Relaxed surfaces of ScNi3Ga2 (C2/m)

Miller indices refer to the conventional cell with roughly a = 13.0 Å, b = 4.1 Å, c = 7.0 Å, beta = 121.3°. A slab's termination, or an adsorbate's site, needn't be the most stable one. Unless it was free, the lattice is the bulk crystal's, which may come from another functional.

A (20-1) slab (16 Ga, 24 Ni and 8 Sc atoms), relaxed in r2SCAN:
48
Lattice="6.9643 0 0 -2.4062 7.8256 0 0 0 26.6689" pbc="T T F"
Ni 0.17 6.471 7.984
Ga 0.826 0.29 8.113
Ga -0.384 4.129 8.103
Sc 2.596 7.198 8.639
Sc 3.752 3.311 8.663
Ni 6.147 1.894 8.852
Ni 4.939 5.794 8.885
Ni 2.821 0.815 9.42
Ni 1.55 4.802 9.439
Ga 1.148 2.483 9.998
Ga -0.074 6.408 10.256
Ni 5.682 3.884 10.447
Ni 4.517 7.817 10.457
Ga 4.729 1.45 10.7
Ga 3.497 5.356 10.705
Ni 3.132 3.098 11.348
Ni 1.997 7.038 11.429
Ni -0.299 2.053 11.893
Ni -1.568 5.94 11.95
Sc 2.097 0.683 12.123
Sc 0.89 4.518 12.134
Ga 5.143 3.712 12.849
Ga 3.979 7.659 12.864
Ni 4.528 1.378 13.325
Ni 3.304 5.313 13.344
Ga 2.69 2.979 13.82
Ga 1.448 6.857 13.805
Sc -0.022 2.173 14.535
Sc -1.229 6.008 14.546
Ni 2.436 0.751 14.719
Ni 1.167 4.638 14.776
Ni 3.429 7.478 15.24
Ni 4.701 3.593 15.321
Ga 4.335 1.335 15.964
Ga 3.104 5.241 15.969
Ni 2.151 2.807 16.222
Ni 0.909 6.7 16.212
Ga 0.942 0.283 16.413
Ga -0.28 4.208 16.67
Ni 6.283 1.889 17.23
Ni 5.012 5.876 17.249
Ni 2.894 0.897 17.784
Ni 1.686 4.797 17.817
Sc 4.081 3.38 18.006
Sc 2.831 7.319 18.03
Ga 1.253 2.562 18.566
Ga 0.042 6.401 18.556
Ni 0.698 0.22 18.685

A (51-2) slab (20 Ga, 30 Ni and 10 Sc atoms), relaxed in r2SCAN with the first 23 atoms held:
60
Lattice="6.9643 0 0 -1.2837 10.7197 0 0 0 25.5515" pbc="T T F"
Ni 0.383 0.879 10.873
Ga 1.837 8.02 10.887
Sc 4.504 6.956 11.013
Ni 3.737 2.005 11.179
Ga 3.572 4.313 11.658
Ni 1.163 10.266 11.746
Ga 0.037 5.498 11.834
Ni -0.128 7.806 12.313
Sc 6.069 2.856 12.478
Ga 1.772 1.792 12.604
Ni 3.226 8.933 12.619
Ni 2.406 6.541 12.82
Ga 4.324 0.57 13.035
Ni 1.586 4.149 13.02
Sc 5.707 10.226 13.161
Ni 4.941 5.276 13.327
Ga 4.775 7.584 13.806
Ni 3.65 2.817 13.894
Ga 1.24 8.769 13.982
Ni 2.359 0.357 14.461
Sc 0.308 6.127 14.626
Ni 5.713 1.484 14.767
Ga 2.975 5.063 14.752
Ga 3.523 9.683 7.576
Ni 5.563 3.589 7.892
Ga 5.15 5.906 8.224
Ni 4.299 1.112 8.3
Sc 2.492 7.124 8.298
Ni 0.684 2.402 8.441
Ni 6.712 0.062 8.636
Ga 0.603 4.787 8.666
Ni 4.987 8.212 8.656
Sc 3.234 3.621 8.896
Ni 1.464 9.413 8.925
Ga 2.262 0.972 9.448
Ni -0.058 6.935 9.706
Ga 5.741 2.185 9.774
Ni 5.599 4.53 10.243
Ga -0.599 9.243 10.326
Sc 3.579 10.27 10.34
Ni 2.074 5.667 10.395
Ni 1.172 3.3 10.702
Ni 3.611 9.78 14.94
Ni 2.733 7.416 15.221
Sc 1.207 2.82 15.282
Ga 5.393 3.843 15.311
Ni -0.819 8.594 15.438
Ni 4.861 6.166 15.939
Ga 0.33 0.155 15.986
Ga 3.855 1.437 16.148
Ni 3.341 3.712 16.735
Sc 1.539 9.459 16.732
Ga 4.216 8.325 16.942
Ni 6.353 2.279 17
Ni -0.216 4.868 16.967
Ni 1.848 1.402 17.232
Ni 4.019 10.662 17.192
Sc 2.316 6.012 17.347
Ga -0.286 7.192 17.308
Ga 1.263 3.461 18.067
